Relaxed structures from a DFT study of atomic I adsorbed on Ru(0001)

They can include metastable forms and reference structures, such as a clean host or a free molecule. Learned potentials proposed many of the starting structures, and made any amorphous part.

A slab (IRu64), relaxed in rev-vdW-DF2 with the first 32 atoms held:
65
Lattice="10.8425 0 0 -5.4212 9.3898 0 0 0 22.5" pbc="T T F"
Ru 0 1.565 6
Ru 2.711 1.565 6
Ru 5.421 1.565 6
Ru 8.132 1.565 6
Ru -1.355 3.912 6
Ru 1.355 3.912 6
Ru 4.066 3.912 6
Ru 6.777 3.912 6
Ru -2.711 6.26 6
Ru 0 6.26 6
Ru 2.711 6.26 6
Ru 5.421 6.26 6
Ru -4.066 8.607 6
Ru -1.355 8.607 6
Ru 1.355 8.607 6
Ru 4.066 8.607 6
Ru 1.355 0.783 8.138
Ru 4.066 0.783 8.138
Ru 6.777 0.783 8.138
Ru 9.487 0.783 8.138
Ru 0 3.13 8.138
Ru 2.711 3.13 8.138
Ru 5.421 3.13 8.138
Ru 8.132 3.13 8.138
Ru -1.355 5.477 8.138
Ru 1.355 5.477 8.138
Ru 4.066 5.477 8.138
Ru 6.777 5.477 8.138
Ru -2.711 7.825 8.138
Ru 0 7.825 8.138
Ru 2.711 7.825 8.138
Ru 5.421 7.825 8.138
Ru 0.006 1.562 10.272
Ru 2.718 1.565 10.27
Ru 5.428 1.566 10.27
Ru 8.139 1.561 10.271
Ru -1.348 3.909 10.271
Ru 1.364 3.909 10.273
Ru 4.073 3.91 10.266
Ru 6.782 3.91 10.273
Ru -2.708 6.254 10.271
Ru 0.009 6.254 10.27
Ru 2.719 6.256 10.267
Ru 5.427 6.255 10.266
Ru -4.062 8.601 10.27
Ru -1.349 8.604 10.258
Ru 1.365 8.602 10.27
Ru 4.074 8.602 10.273
Ru 1.329 0.798 12.322
Ru 6.813 0.801 12.324
Ru 9.49 0.776 12.333
Ru 0.008 3.131 12.333
Ru 2.711 3.14 12.329
Ru 5.428 3.142 12.33
Ru 8.135 3.129 12.332
Ru -1.353 5.437 12.324
Ru 1.368 5.468 12.328
Ru 4.067 5.477 12.336
Ru 6.77 5.467 12.33
Ru 2.726 7.82 12.328
Ru 5.413 7.82 12.329
Ru 4.069 0.808 12.356
Ru -2.731 7.81 12.356
Ru 0.028 7.809 12.355
I -1.348 8.603 14.56

A slab (IRu64), relaxed in rev-vdW-DF2 with the first 32 atoms held:
65
Lattice="10.8425 0 0 -5.4212 9.3898 0 0 0 22.5" pbc="T T F"
Ru 0 1.565 6
Ru 2.711 1.565 6
Ru 5.421 1.565 6
Ru 8.132 1.565 6
Ru -1.355 3.912 6
Ru 1.355 3.912 6
Ru 4.066 3.912 6
Ru 6.777 3.912 6
Ru -2.711 6.26 6
Ru 0 6.26 6
Ru 2.711 6.26 6
Ru 5.421 6.26 6
Ru -4.066 8.607 6
Ru -1.355 8.607 6
Ru 1.355 8.607 6
Ru 4.066 8.607 6
Ru 1.355 0.783 8.138
Ru 4.066 0.783 8.138
Ru 6.777 0.783 8.138
Ru 9.487 0.783 8.138
Ru 0 3.13 8.138
Ru 2.711 3.13 8.138
Ru 5.421 3.13 8.138
Ru 8.132 3.13 8.138
Ru -1.355 5.477 8.138
Ru 1.355 5.477 8.138
Ru 4.066 5.477 8.138
Ru 6.777 5.477 8.138
Ru -2.711 7.825 8.138
Ru 0 7.825 8.138
Ru 2.711 7.825 8.138
Ru 5.421 7.825 8.138
Ru 0.006 1.557 10.269
Ru 2.714 1.563 10.273
Ru 5.433 1.563 10.275
Ru 8.142 1.557 10.27
Ru -1.348 3.909 10.268
Ru 1.365 3.911 10.269
Ru 4.072 3.897 10.264
Ru 6.781 3.912 10.269
Ru -2.708 6.256 10.269
Ru 0.012 6.255 10.27
Ru 2.712 6.253 10.272
Ru 5.433 6.253 10.27
Ru -4.05 8.61 10.264
Ru -1.348 8.598 10.275
Ru 1.352 8.609 10.261
Ru 4.072 8.609 10.272
Ru 1.367 0.793 12.329
Ru 4.071 0.78 12.332
Ru 6.773 0.792 12.329
Ru 9.493 0.818 12.335
Ru 0.002 3.129 12.332
Ru 2.708 3.114 12.329
Ru 5.431 3.117 12.328
Ru 8.133 3.128 12.332
Ru -1.354 5.477 12.332
Ru 1.327 5.455 12.335
Ru 4.07 5.454 12.345
Ru 6.811 5.457 12.332
Ru -2.694 7.823 12.328
Ru -0.01 7.822 12.329
Ru 2.695 7.833 12.346
Ru 5.443 7.832 12.345
I 4.064 7.043 14.56
